Relaxed point defects in WRe4C3 (P-6m2)

Each is one defect in a periodic cell, named by the atoms that it adds and removes. Nearby atoms may have rearranged, and its site needn't be the most stable one. Unless it was free, the lattice is the bulk crystal's, which may come from another functional.

Cu in place of one W atom (C54CuRe72W17), relaxed in r2SCAN:
144
Lattice="-8.5808 0 0 4.2904 -7.4312 0 0 0 25.3871" pbc="T T T"
C 0.002 -6.598 0.015
C -1.431 -4.129 0.008
C 1.434 -4.129 0.008
C -5.725 -1.654 0.015
C -2.853 -1.654 0.015
C 0.002 -1.648 0.008
Cu -4.289 -5.779 1.403
W -1.443 -5.789 1.43
W 1.447 -5.789 1.43
W -5.702 -3.309 1.43
W -2.875 -3.31 1.43
W 0.002 -3.302 1.431
W -7.147 -0.807 1.43
W -4.289 -0.825 1.428
W -1.43 -0.807 1.43
C -2.797 -6.64 2.936
C 0.002 -6.604 2.859
C 2.801 -6.64 2.936
C -4.289 -4.057 2.936
C -1.431 -4.129 2.868
C 1.434 -4.129 2.868
C -5.719 -1.651 2.859
C -2.858 -1.651 2.859
C 0.002 -1.648 2.868
Re -4.289 -5.779 4.167
Re -1.421 -5.78 4.247
Re 1.424 -5.78 4.247
Re -5.722 -3.295 4.247
Re -2.856 -3.295 4.247
Re -7.144 -0.831 4.247
Re -4.289 -0.825 4.247
Re -1.433 -0.831 4.247
Re 0.002 -3.302 4.254
Re -2.862 -6.603 6.374
Re 0.002 -6.607 6.382
Re 2.865 -6.603 6.374
Re -4.289 -4.131 6.374
Re -1.433 -4.13 6.391
Re 1.437 -4.13 6.391
Re -5.716 -1.649 6.382
Re -2.861 -1.649 6.382
Re 0.002 -1.645 6.391
C -4.289 -5.779 7.776
C -1.43 -5.78 7.773
C 1.433 -5.78 7.773
C -5.717 -3.302 7.773
C -2.86 -3.302 7.773
C 0.002 -3.302 7.785
C -7.148 -0.823 7.773
C -4.289 -0.825 7.787
C -1.429 -0.823 7.773
Re -2.86 -6.604 9.17
Re 0.002 -6.604 9.17
Re 2.864 -6.604 9.17
Re -4.289 -4.129 9.17
Re -1.429 -4.128 9.176
Re 1.433 -4.128 9.176
Re -5.719 -1.651 9.17
Re -2.858 -1.651 9.17
Re 0.002 -1.649 9.176
Re -4.289 -5.779 11.305
Re -1.427 -5.779 11.299
Re 1.431 -5.779 11.299
Re -5.719 -3.3 11.299
Re -2.858 -3.3 11.299
Re 0.002 -3.302 11.303
Re -7.148 -0.825 11.299
Re -4.289 -0.825 11.302
Re -1.429 -0.825 11.299
C -2.859 -6.604 12.69
C 0.002 -6.605 12.694
C 2.863 -6.604 12.69
C -4.289 -4.128 12.69
C -1.428 -4.127 12.695
C 1.432 -4.127 12.695
C -5.718 -1.65 12.694
C -2.859 -1.65 12.694
C 0.002 -1.65 12.695
Re -4.289 -5.779 14.088
Re -1.428 -5.779 14.086
Re 1.432 -5.779 14.086
Re -5.719 -3.302 14.086
Re -2.858 -3.301 14.086
Re 0.002 -3.302 14.087
Re -7.149 -0.825 14.086
Re -4.289 -0.825 14.088
Re -1.429 -0.825 14.086
Re -2.859 -6.604 16.215
Re 0.002 -6.604 16.218
Re 2.863 -6.604 16.215
Re -4.289 -4.129 16.215
Re -1.429 -4.128 16.215
Re 1.432 -4.128 16.215
Re -5.719 -1.651 16.218
Re -2.858 -1.651 16.218
Re 0.002 -1.65 16.215
C -4.289 -5.779 17.611
C -1.429 -5.779 17.61
C 1.432 -5.779 17.61
C -5.718 -3.302 17.61
C -2.859 -3.302 17.61
C 0.002 -3.302 17.604
C -7.149 -0.824 17.61
C -4.289 -0.825 17.61
C -1.428 -0.824 17.61
Re -2.861 -6.603 19.005
Re 0.002 -6.604 19.006
Re 2.865 -6.603 19.005
Re -4.289 -4.13 19.005
Re -1.43 -4.128 19.004
Re 1.433 -4.128 19.004
Re -5.719 -1.65 19.006
Re -2.858 -1.65 19.006
Re 0.002 -1.649 19.004
Re -1.431 -5.779 21.147
Re 1.435 -5.779 21.147
Re -5.717 -3.304 21.147
Re -2.86 -3.304 21.147
Re 0.002 -3.302 21.139
Re -7.15 -0.822 21.147
Re -4.289 -0.825 21.142
Re -1.427 -0.822 21.147
Re -4.289 -5.779 21.156
C -2.864 -6.601 22.52
C 0.002 -6.606 22.51
C 2.868 -6.601 22.52
C -4.289 -4.134 22.52
C -1.429 -4.128 22.5
C 1.432 -4.128 22.5
C -5.718 -1.65 22.51
C -2.86 -1.65 22.51
C 0.002 -1.65 22.5
W -4.289 -5.779 24.016
W -1.428 -5.783 23.964
W 1.431 -5.783 23.964
W -5.716 -3.299 23.964
W -2.862 -3.299 23.964
W 0.002 -3.302 23.96
W -7.145 -0.823 23.964
W -4.289 -0.825 23.964
W -1.433 -0.823 23.964
C -2.8 -6.639 25.345
C 2.803 -6.639 25.345
C -4.289 -4.059 25.345

Cu in place of one Re atom (C54CuRe71W18), relaxed in r2SCAN:
144
Lattice="-8.5808 0 0 4.2904 -7.4312 0 0 0 25.3871" pbc="T T T"
C 0 -6.606 0.004
C 2.861 -6.606 0.004
C -4.29 -4.129 0.004
C -1.43 -4.129 0.004
C 1.43 -4.128 0.002
C -5.72 -1.651 0.004
C -2.86 -1.651 0.002
C 0 -1.651 0.004
W -4.29 -5.78 1.426
W -1.431 -5.78 1.426
W 1.43 -5.779 1.43
W -5.721 -3.303 1.43
W -2.86 -3.306 1.431
W 0.001 -3.303 1.43
W -7.151 -0.825 1.426
W -4.293 -0.824 1.431
W -1.428 -0.824 1.431
C -2.86 -6.605 2.86
C -0.004 -6.597 2.888
C 2.864 -6.597 2.888
C -4.296 -4.136 2.888
C -1.425 -4.136 2.888
C 1.43 -4.128 2.881
C -5.73 -1.652 2.888
C -2.86 -1.651 2.891
C 0.009 -1.652 2.888
Re -4.28 -5.786 4.239
Re -1.441 -5.786 4.239
Re 1.43 -5.772 4.249
Re -5.727 -3.306 4.249
Re 0.006 -3.306 4.249
Re -7.151 -0.814 4.239
Re -2.86 -3.314 4.251
Re -4.3 -0.82 4.251
Re -1.42 -0.82 4.251
Cu -2.86 -6.605 6.376
Re 0.019 -6.607 6.386
Re 2.841 -6.607 6.386
Re -4.299 -4.111 6.386
Re -1.422 -4.111 6.386
Re 1.43 -4.128 6.383
Re -5.71 -1.668 6.386
Re -2.86 -1.651 6.383
Re -0.011 -1.668 6.386
C -4.333 -5.755 7.828
C -1.388 -5.755 7.828
C 1.43 -5.77 7.78
C -5.729 -3.308 7.78
C -2.86 -3.306 7.777
C 0.008 -3.308 7.78
C -7.151 -0.875 7.828
C -4.293 -0.824 7.777
C -1.428 -0.824 7.777
Re -2.86 -6.605 9.089
Re 0.006 -6.601 9.167
Re 2.854 -6.601 9.167
Re -4.297 -4.125 9.167
Re -1.423 -4.125 9.167
Re 1.43 -4.128 9.173
Re -5.721 -1.659 9.167
Re -2.86 -1.651 9.174
Re 0.001 -1.659 9.167
Re -4.288 -5.781 11.294
Re -1.432 -5.781 11.294
Re 1.43 -5.778 11.304
Re -5.722 -3.303 11.304
Re -2.86 -3.307 11.306
Re 0.001 -3.303 11.304
Re -7.151 -0.823 11.294
Re -4.294 -0.823 11.306
Re -1.426 -0.823 11.306
C -2.86 -6.605 12.691
C -0.002 -6.604 12.686
C 2.862 -6.604 12.686
C -4.291 -4.131 12.686
C -1.43 -4.131 12.686
C 1.43 -4.128 12.697
C -5.723 -1.651 12.686
C -2.86 -1.651 12.693
C 0.003 -1.651 12.686
Re -4.289 -5.781 14.085
Re -1.432 -5.781 14.085
Re 1.43 -5.78 14.087
Re -5.72 -3.303 14.087
Re -2.86 -3.304 14.089
Re 0 -3.303 14.087
Re -7.151 -0.824 14.085
Re -4.291 -0.825 14.089
Re -1.429 -0.825 14.089
Re -2.86 -6.605 16.219
Re 0.001 -6.605 16.214
Re 2.859 -6.605 16.214
Re -4.291 -4.127 16.214
Re -1.429 -4.127 16.214
Re 1.43 -4.128 16.215
Re -5.72 -1.653 16.214
Re -2.86 -1.651 16.213
Re 0 -1.653 16.214
C -4.29 -5.78 17.603
C -1.43 -5.78 17.603
C 1.43 -5.78 17.607
C -5.721 -3.303 17.607
C -2.86 -3.303 17.606
C 0 -3.303 17.607
C -7.151 -0.825 17.603
C -4.29 -0.826 17.606
C -1.43 -0.826 17.606
Re -2.86 -6.605 19.004
Re 0 -6.605 19.001
Re 2.86 -6.605 19.001
Re -4.291 -4.128 19.001
Re -1.43 -4.128 19.001
Re 1.43 -4.128 19.002
Re -5.72 -1.652 19.001
Re -2.86 -1.651 19
Re 0 -1.652 19.001
Re -4.291 -5.78 21.137
Re -1.43 -5.78 21.137
Re 1.43 -5.78 21.139
Re -5.72 -3.303 21.139
Re -2.86 -3.302 21.138
Re 0 -3.303 21.139
Re -7.151 -0.826 21.137
Re -4.289 -0.826 21.138
Re -1.431 -0.826 21.138
C -2.86 -6.605 22.509
C 0 -6.606 22.508
C 2.86 -6.606 22.508
C -4.29 -4.128 22.508
C -1.43 -4.128 22.508
C 1.43 -4.128 22.509
C -5.72 -1.652 22.508
C -2.86 -1.651 22.508
C 0 -1.652 22.508
W -4.291 -5.779 23.956
W -1.429 -5.779 23.956
W 1.43 -5.78 23.958
W -5.72 -3.303 23.958
W -2.86 -3.302 23.959
W 0 -3.303 23.958
W -7.151 -0.826 23.956
W -4.29 -0.826 23.959
W -1.431 -0.826 23.959
C -2.86 -6.605 25.382

Cu in place of one C atom (C53CuRe72W18), relaxed in r2SCAN:
144
Lattice="-8.5808 0 0 4.2904 -7.4312 0 0 0 25.3871" pbc="T T T"
W -4.29 -5.78 1.409
W -1.431 -5.78 1.406
W 1.431 -5.78 1.406
W -5.72 -3.303 1.406
W -2.86 -3.303 1.406
W 0 -3.303 1.409
W -7.151 -0.825 1.406
W -4.29 -0.826 1.407
W -1.43 -0.825 1.406
C -2.858 -6.607 2.862
C 0 -6.611 2.854
C 2.858 -6.607 2.862
C -4.29 -4.125 2.862
C -1.429 -4.128 2.856
C 1.429 -4.128 2.856
C 0 -1.653 2.856
C -5.716 -1.649 2.854
C -2.865 -1.649 2.854
Re -4.29 -5.78 4.226
Re -1.418 -5.779 4.211
Re 1.418 -5.779 4.211
Re -5.727 -3.293 4.211
Re -2.854 -3.293 4.211
Re 0 -3.303 4.233
Re -7.145 -0.836 4.211
Re -4.29 -0.826 4.221
Re -1.436 -0.836 4.211
Re -2.766 -6.66 6.291
Re 2.766 -6.66 6.291
Re -4.29 -4.02 6.291
Re 0 -6.607 6.38
Re -1.433 -4.13 6.382
Re 1.433 -4.13 6.382
Re -5.72 -1.651 6.38
Re -2.861 -1.651 6.38
Re 0 -1.648 6.382
Cu -4.29 -5.78 7.775
C -1.436 -5.787 7.781
C 1.436 -5.787 7.781
C -5.711 -3.304 7.781
C -2.869 -3.304 7.781
C 0 -3.303 7.783
C -7.148 -0.817 7.781
C -4.29 -0.826 7.782
C -1.433 -0.817 7.781
Re 0 -6.606 9.182
Re -1.433 -4.13 9.181
Re 1.433 -4.13 9.181
Re -5.72 -1.651 9.182
Re -2.861 -1.651 9.182
Re 0 -1.648 9.181
Re -2.772 -6.657 9.271
Re 2.772 -6.657 9.271
Re -4.29 -4.026 9.271
Re -4.29 -5.78 11.324
Re -1.418 -5.78 11.339
Re 1.418 -5.78 11.339
Re -5.727 -3.293 11.339
Re -2.854 -3.293 11.339
Re 0 -3.303 11.318
Re -7.145 -0.836 11.339
Re -4.29 -0.826 11.328
Re -1.436 -0.836 11.339
C -2.858 -6.607 12.714
C 0 -6.61 12.72
C 2.858 -6.607 12.714
C -4.29 -4.126 12.714
C -1.429 -4.128 12.721
C 1.429 -4.128 12.721
C 0 -1.653 12.721
C -5.717 -1.649 12.72
C -2.864 -1.649 12.72
Re -4.29 -5.78 14.104
Re -1.432 -5.78 14.11
Re 1.432 -5.78 14.11
Re -5.72 -3.304 14.11
Re -2.861 -3.304 14.11
Re 0 -3.303 14.107
Re -7.151 -0.825 14.11
Re -4.29 -0.826 14.108
Re -1.429 -0.825 14.11
Re -2.861 -6.605 16.229
Re 0 -6.605 16.229
Re 2.861 -6.605 16.229
Re -4.29 -4.13 16.229
Re -1.43 -4.128 16.229
Re 1.43 -4.128 16.229
Re -5.721 -1.651 16.229
Re -2.86 -1.651 16.229
Re 0 -1.651 16.229
C -4.29 -5.78 17.618
C -1.43 -5.78 17.615
C 1.43 -5.78 17.615
C -5.72 -3.303 17.615
C -2.86 -3.303 17.615
C 0 -3.303 17.618
C -7.151 -0.825 17.615
C -4.29 -0.826 17.617
C -1.43 -0.825 17.615
Re -2.86 -6.605 19.008
Re 0 -6.605 19.008
Re 2.86 -6.605 19.008
Re -4.29 -4.129 19.008
Re -1.431 -4.129 19.008
Re 1.431 -4.129 19.008
Re -5.721 -1.651 19.008
Re -2.86 -1.651 19.008
Re 0 -1.651 19.008
Re -4.29 -5.78 21.138
Re -1.43 -5.78 21.136
Re 1.43 -5.78 21.136
Re -5.72 -3.303 21.136
Re -2.86 -3.303 21.136
Re 0 -3.303 21.136
Re -7.151 -0.826 21.136
Re -4.29 -0.826 21.137
Re -1.43 -0.826 21.136
C -2.86 -6.606 22.5
C 0 -6.606 22.501
C 2.86 -6.606 22.5
C -4.29 -4.128 22.5
C -1.43 -4.128 22.5
C 1.43 -4.128 22.5
C -5.72 -1.651 22.501
C -2.86 -1.651 22.501
C 0 -1.652 22.5
W -4.29 -5.78 23.947
W -1.43 -5.78 23.946
W 1.43 -5.78 23.946
W -5.721 -3.303 23.946
W -2.86 -3.303 23.946
W 0 -3.303 23.946
W -7.151 -0.826 23.946
W -4.29 -0.826 23.946
W -1.43 -0.826 23.946
C -2.861 -6.605 25.371
C 0 -6.605 25.371
C 2.861 -6.605 25.371
C -4.29 -4.129 25.371
C -1.43 -4.128 25.37
C 1.43 -4.128 25.37
C -5.721 -1.651 25.371
C -2.86 -1.651 25.371
C 0 -1.652 25.37
